Relaxed structures: P63/mmc Ti3SiC2(0001) on Fm-3m CoSi2(110)

10 cells of Ti3SiC2(0001) on 4 of CoSi2(110), with [1-100] along [001]; the film is strained by −0.1% and −2.1% in the plane and +0.7% along its normal. The learned potential PET-MAD placed the film on the substrate, for up to three pairs of terminations. DFT then relaxed up to 6 Å on each side of the interface, with the rest of the substrate held and the rest of the film rigid, and the same atoms of each slab alone.

The strained slab of P63/mmc Ti3SiC2(0001) alone (40 C, 20 Si and 60 Ti atoms), relaxed in r2SCAN+rVV10:
120
Lattice="0 5.3079 0 -15.0131 0 0 0 0 30.24" pbc="T T F"
Ti -14.631 0.027 7.248
Ti -11.629 0.027 7.248
Ti -8.626 0.027 7.248
Ti -5.623 0.027 7.248
Ti -2.621 0.027 7.248
Ti -13.13 2.681 7.248
Ti -10.127 2.681 7.248
Ti -7.125 2.681 7.248
Ti -4.122 2.681 7.248
Ti -1.119 2.681 7.248
C -14.631 1.791 8.289
C -11.629 1.791 8.289
C -8.626 1.791 8.289
C -5.623 1.791 8.289
C -2.621 1.791 8.289
C -13.13 4.445 8.289
C -10.127 4.445 8.289
C -7.125 4.445 8.289
C -4.122 4.445 8.289
C -1.119 4.445 8.289
Ti -13.13 0.907 9.623
Ti -10.127 0.907 9.623
Ti -7.125 0.907 9.623
Ti -4.122 0.907 9.623
Ti -1.119 0.907 9.623
Ti -14.631 3.561 9.623
Ti -11.629 3.561 9.623
Ti -8.626 3.561 9.623
Ti -5.623 3.561 9.623
Ti -2.621 3.561 9.623
C -14.631 0.021 10.892
C -11.628 0.021 10.892
C -8.626 0.021 10.892
C -5.623 0.021 10.892
C -2.62 0.021 10.892
C -13.13 2.675 10.892
C -10.127 2.675 10.892
C -7.124 2.675 10.892
C -4.122 2.675 10.892
C -1.119 2.675 10.892
Ti -14.631 1.786 12.003
Ti -11.628 1.786 12.003
Ti -8.626 1.786 12.003
Ti -5.623 1.786 12.003
Ti -2.62 1.786 12.003
Ti -13.13 4.44 12.003
Ti -10.127 4.44 12.003
Ti -7.124 4.44 12.003
Ti -4.122 4.44 12.003
Ti -1.119 4.44 12.003
Si -13.129 0.891 14.04
Si -10.126 0.891 14.04
Si -7.124 0.891 14.04
Si -4.121 0.891 14.04
Si -1.119 0.891 14.04
Si -14.63 3.545 14.04
Si -11.628 3.545 14.04
Si -8.625 3.545 14.04
Si -5.622 3.545 14.04
Si -2.62 3.545 14.04
Ti -14.631 1.786 16.079
Ti -11.628 1.786 16.079
Ti -8.626 1.786 16.079
Ti -5.623 1.786 16.079
Ti -2.62 1.786 16.079
Ti -13.13 4.44 16.079
Ti -10.127 4.44 16.079
Ti -7.124 4.44 16.079
Ti -4.122 4.44 16.079
Ti -1.119 4.44 16.079
C -14.631 0.02 17.198
C -11.629 0.02 17.198
C -8.626 0.02 17.198
C -5.623 0.02 17.198
C -2.621 0.02 17.198
C -13.13 2.674 17.198
C -10.127 2.674 17.198
C -7.125 2.674 17.198
C -4.122 2.674 17.198
C -1.119 2.674 17.198
Ti -13.13 0.907 18.492
Ti -10.127 0.907 18.492
Ti -7.125 0.907 18.492
Ti -4.122 0.907 18.492
Ti -1.12 0.907 18.492
Ti -14.632 3.561 18.492
Ti -11.629 3.561 18.492
Ti -8.626 3.561 18.492
Ti -5.624 3.561 18.492
Ti -2.621 3.561 18.492
C -14.631 1.793 19.774
C -11.628 1.793 19.774
C -8.626 1.793 19.774
C -5.623 1.793 19.774
C -2.62 1.793 19.774
C -13.13 4.447 19.774
C -10.127 4.447 19.774
C -7.124 4.447 19.774
C -4.122 4.447 19.774
C -1.119 4.447 19.774
Ti -14.631 0.028 20.905
Ti -11.628 0.028 20.905
Ti -8.626 0.028 20.905
Ti -5.623 0.028 20.905
Ti -2.62 0.028 20.905
Ti -13.13 2.682 20.905
Ti -10.127 2.682 20.905
Ti -7.124 2.682 20.905
Ti -4.122 2.682 20.905
Ti -1.119 2.682 20.905
Si -13.127 0.929 23.024
Si -10.124 0.929 23.024
Si -7.121 0.929 23.024
Si -4.119 0.929 23.024
Si -1.116 0.929 23.024
Si -14.628 3.583 23.024
Si -11.625 3.583 23.024
Si -8.623 3.583 23.024
Si -5.62 3.583 23.024
Si -2.617 3.583 23.024

The interface (40 C, 28 Co, 76 Si and 60 Ti atoms), relaxed in r2SCAN+rVV10:
204
Lattice="0 5.3079 0 -15.0131 0 0 0 0 43.2" pbc="T T F"
Co -11.264 0.003 7.176
Co -7.511 0.003 7.176
Co -3.758 0.003 7.176
Co -0.004 0.003 7.176
Si -13.139 1.279 7.245
Si -9.386 1.279 7.245
Si -5.633 1.279 7.245
Si -1.879 1.279 7.245
Si -13.14 4.032 7.24
Si -9.386 4.032 7.24
Si -5.633 4.032 7.24
Si -1.88 4.032 7.24
Si -11.26 1.322 9.019
Si -7.506 1.322 9.019
Si -3.753 1.322 9.019
Si 0 1.322 9.019
Co -13.137 2.656 9.046
Co -9.384 2.656 9.046
Co -5.631 2.656 9.046
Co -1.877 2.656 9.046
Si -11.26 3.993 9.019
Si -7.507 3.993 9.019
Si -3.753 3.993 9.019
Si 0 3.993 9.019
Co -11.262 0.001 10.887
Co -7.508 0.001 10.887
Co -3.755 0.001 10.887
Co -0.002 0.001 10.887
Si -13.137 1.327 10.919
Si -9.384 1.327 10.919
Si -5.63 1.327 10.919
Si -1.877 1.327 10.919
Si -13.137 3.986 10.921
Si -9.383 3.986 10.921
Si -5.63 3.986 10.921
Si -1.877 3.986 10.921
Si -11.26 1.327 12.77
Si -7.506 1.327 12.77
Si -3.753 1.327 12.77
Si 0 1.327 12.77
Co -13.136 2.654 12.77
Co -9.383 2.654 12.77
Co -5.63 2.654 12.77
Co -1.877 2.654 12.77
Si -11.26 3.981 12.77
Si -7.506 3.981 12.77
Si -3.753 3.981 12.77
Si 0 3.981 12.77
Co -15.007 0.004 14.648
Co -11.242 0.001 14.642
Co -3.76 0.004 14.642
Si -13.128 1.328 14.634
Si -1.876 1.327 14.637
Si -13.129 3.986 14.629
Si -9.371 3.972 14.641
Si -5.628 3.973 14.647
Si -1.875 3.988 14.634
Co -7.503 0 14.682
Si -9.371 1.339 14.65
Si -5.631 1.337 14.652
Si -15.006 1.313 16.507
Si -11.242 1.331 16.474
Si -7.499 1.313 16.54
Si -3.745 1.324 16.488
Co -13.127 2.661 16.537
Co -1.868 2.66 16.531
Si -11.258 3.998 16.479
Si -7.498 4.012 16.55
Si -3.726 3.983 16.471
Si -0.003 3.987 16.482
Co -9.364 2.655 16.58
Co -5.63 2.652 16.583
Si -9.405 4.104 18.24
Si -13.143 1.306 18.277
Si -5.588 1.307 18.344
Si -1.843 1.257 18.276
Si -13.114 4.023 18.259
Si -5.596 4.06 18.276
Si -9.392 1.343 18.37
Si -1.846 3.976 18.356
Co -3.704 5.292 18.417
Co -11.281 0.062 18.458
Co -15.002 5.259 18.479
Co -7.488 0.105 18.67
Si -4.071 1.247 20.338
Si -11.156 1.356 20.321
Si -14.584 4.003 20.328
Si -3.718 3.955 20.273
Si -14.25 1.219 20.389
Si -7.581 1.64 20.38
Si -1.639 2.279 20.397
Si -8.894 3.898 20.44
Si -11.911 4.053 20.375
Si -6.373 3.944 20.458
Ti -12.143 2.398 22.428
Ti -3.137 2.426 22.435
Ti -0.129 2.437 22.442
Ti -10.612 5.041 22.437
Ti -7.633 5.068 22.441
Ti -1.619 5.065 22.398
Ti -9.141 2.338 22.462
Ti -6.113 2.353 22.466
Ti -13.609 5.047 22.451
Ti -4.642 5.031 22.451
C -12.12 0.632 23.55
C -3.107 0.626 23.53
C -0.138 0.628 23.536
C -10.636 3.269 23.54
C -7.632 3.258 23.543
C -9.129 0.611 23.568
C -6.132 0.616 23.561
C -13.633 3.288 23.559
C -4.631 3.278 23.566
C -1.629 3.326 23.55
Ti -13.639 1.516 24.835
Ti -10.638 1.508 24.843
Ti -7.629 1.51 24.848
Ti -4.616 1.508 24.843
Ti -1.625 1.521 24.827
Ti -12.127 4.165 24.838
Ti -9.13 4.158 24.839
Ti -6.133 4.159 24.843
Ti -3.125 4.175 24.834
Ti -0.124 4.178 24.837
C -12.133 2.398 26.118
C -9.13 2.398 26.118
C -6.128 2.398 26.118
C -3.125 2.398 26.118
C -0.122 2.398 26.118
C -13.634 5.052 26.118
C -10.632 5.052 26.118
C -7.629 5.052 26.118
C -4.626 5.052 26.118
C -1.624 5.052 26.118
Ti -12.133 0.632 27.237
Ti -9.13 0.632 27.237
Ti -6.128 0.632 27.237
Ti -3.125 0.632 27.237
Ti -0.122 0.632 27.237
Ti -13.634 3.286 27.237
Ti -10.632 3.286 27.237
Ti -7.629 3.286 27.237
Ti -4.626 3.286 27.237
Ti -1.624 3.286 27.237
Si -13.633 1.527 29.274
Si -10.631 1.527 29.274
Si -7.628 1.527 29.274
Si -4.626 1.527 29.274
Si -1.623 1.527 29.274
Si -12.132 4.181 29.274
Si -9.13 4.181 29.274
Si -6.127 4.181 29.274
Si -3.124 4.181 29.274
Si -0.122 4.181 29.274
Ti -12.133 0.632 31.312
Ti -9.13 0.632 31.312
Ti -6.127 0.632 31.312
Ti -3.125 0.632 31.312
Ti -0.122 0.632 31.312
Ti -13.634 3.286 31.312
Ti -10.631 3.286 31.312
Ti -7.629 3.286 31.312
Ti -4.626 3.286 31.312
Ti -1.623 3.286 31.312
C -12.133 2.396 32.422
C -9.13 2.396 32.422
C -6.128 2.396 32.422
C -3.125 2.396 32.422
C -0.122 2.396 32.422
C -13.634 5.05 32.422
C -10.631 5.05 32.422
C -7.629 5.05 32.422
C -4.626 5.05 32.422
C -1.624 5.05 32.422
Ti -13.636 1.511 33.707
Ti -10.634 1.511 33.707
Ti -7.631 1.511 33.707
Ti -4.628 1.511 33.707
Ti -1.626 1.511 33.707
Ti -12.135 4.165 33.707
Ti -9.133 4.165 33.707
Ti -6.13 4.165 33.707
Ti -3.127 4.165 33.707
Ti -0.125 4.165 33.707
C -12.134 0.622 35.025
C -9.131 0.622 35.025
C -6.129 0.622 35.025
C -3.126 0.622 35.025
C -0.124 0.622 35.025
C -13.635 3.276 35.025
C -10.633 3.276 35.025
C -7.63 3.276 35.025
C -4.628 3.276 35.025
C -1.625 3.276 35.025
Ti -12.135 2.387 36.097
Ti -9.133 2.387 36.097
Ti -6.13 2.387 36.097
Ti -3.128 2.387 36.097
Ti -0.125 2.387 36.097
Ti -13.637 5.041 36.097
Ti -10.634 5.041 36.097
Ti -7.631 5.041 36.097
Ti -4.629 5.041 36.097
Ti -1.626 5.041 36.097

The strained slab of P63/mmc Ti3SiC2(0001) alone (40 C, 20 Si and 60 Ti atoms), relaxed in r2SCAN+rVV10:
120
Lattice="0 5.3079 0 -15.0131 0 0 0 0 30.24" pbc="T T F"
Si -3.975 0.897 7.041
Si -7.967 3.565 7.137
Si -14.504 0.96 7.22
Si -1.618 1.949 7.228
Si -6.149 5.043 7.206
Si -10.335 1.23 7.328
Si -7.956 1.285 7.306
Si -10.305 3.663 7.297
Si -0.407 4.093 7.468
Si -2.813 4.175 7.453
Ti -12.019 2.398 9.343
Ti -6.136 2.402 9.364
Ti -3.088 2.421 9.421
Ti -4.567 5.04 9.412
Ti -13.661 5.059 9.411
Ti -9.082 2.397 9.484
Ti -0.104 2.425 9.458
Ti -10.598 5.058 9.471
Ti -7.6 5.071 9.472
Ti -1.588 5.113 9.501
C -12.108 0.656 10.478
C -6.093 0.657 10.512
C -13.581 3.292 10.478
C -7.573 3.288 10.542
C -4.612 3.279 10.488
C -9.103 0.629 10.574
C -3.103 0.65 10.551
C -0.066 0.645 10.571
C -10.611 3.279 10.557
C -1.598 3.308 10.569
Ti -13.587 1.536 11.812
Ti -10.605 1.526 11.834
Ti -7.585 1.526 11.839
Ti -4.601 1.531 11.808
Ti -1.592 1.542 11.842
Ti -12.109 4.173 11.81
Ti -9.1 4.178 11.845
Ti -6.089 4.177 11.818
Ti -3.099 4.179 11.832
Ti -0.083 4.177 11.843
C -12.1 2.413 13.105
C -9.098 2.413 13.105
C -6.095 2.413 13.105
C -3.092 2.413 13.105
C -0.09 2.413 13.105
C -13.601 5.067 13.105
C -10.599 5.067 13.105
C -7.596 5.067 13.105
C -4.593 5.067 13.105
C -1.591 5.067 13.105
Ti -12.1 0.646 14.224
Ti -9.097 0.646 14.224
Ti -6.095 0.646 14.224
Ti -3.092 0.646 14.224
Ti -0.089 0.646 14.224
Ti -13.601 3.3 14.224
Ti -10.599 3.3 14.224
Ti -7.596 3.3 14.224
Ti -4.593 3.3 14.224
Ti -1.591 3.3 14.224
Si -13.601 1.542 16.262
Si -10.598 1.542 16.262
Si -7.595 1.542 16.262
Si -4.593 1.542 16.262
Si -1.59 1.542 16.262
Si -12.099 4.196 16.262
Si -9.097 4.196 16.262
Si -6.094 4.196 16.262
Si -3.091 4.196 16.262
Si -0.089 4.196 16.262
Ti -12.1 0.647 18.3
Ti -9.097 0.647 18.3
Ti -6.095 0.647 18.3
Ti -3.092 0.647 18.3
Ti -0.089 0.647 18.3
Ti -13.601 3.3 18.3
Ti -10.598 3.3 18.3
Ti -7.596 3.3 18.3
Ti -4.593 3.3 18.3
Ti -1.591 3.3 18.3
C -12.1 2.411 19.41
C -9.097 2.411 19.41
C -6.095 2.411 19.41
C -3.092 2.411 19.41
C -0.089 2.411 19.41
C -13.601 5.065 19.41
C -10.598 5.065 19.41
C -7.596 5.065 19.41
C -4.593 5.065 19.41
C -1.591 5.065 19.41
Ti -13.604 1.526 20.694
Ti -10.601 1.526 20.694
Ti -7.598 1.526 20.694
Ti -4.596 1.526 20.694
Ti -1.593 1.526 20.694
Ti -12.102 4.18 20.694
Ti -9.1 4.18 20.694
Ti -6.097 4.18 20.694
Ti -3.094 4.18 20.694
Ti -0.092 4.18 20.694
C -12.101 0.637 22.012
C -9.098 0.637 22.012
C -6.096 0.637 22.012
C -3.093 0.637 22.012
C -0.091 0.637 22.012
C -13.602 3.291 22.012
C -10.6 3.291 22.012
C -7.597 3.291 22.012
C -4.595 3.291 22.012
C -1.592 3.291 22.012
Ti -12.102 2.402 23.084
Ti -9.1 2.402 23.084
Ti -6.097 2.402 23.084
Ti -3.095 2.402 23.084
Ti -0.092 2.402 23.084
Ti -13.604 5.056 23.084
Ti -10.601 5.056 23.084
Ti -7.599 5.056 23.084
Ti -4.596 5.056 23.084
Ti -1.593 5.056 23.084
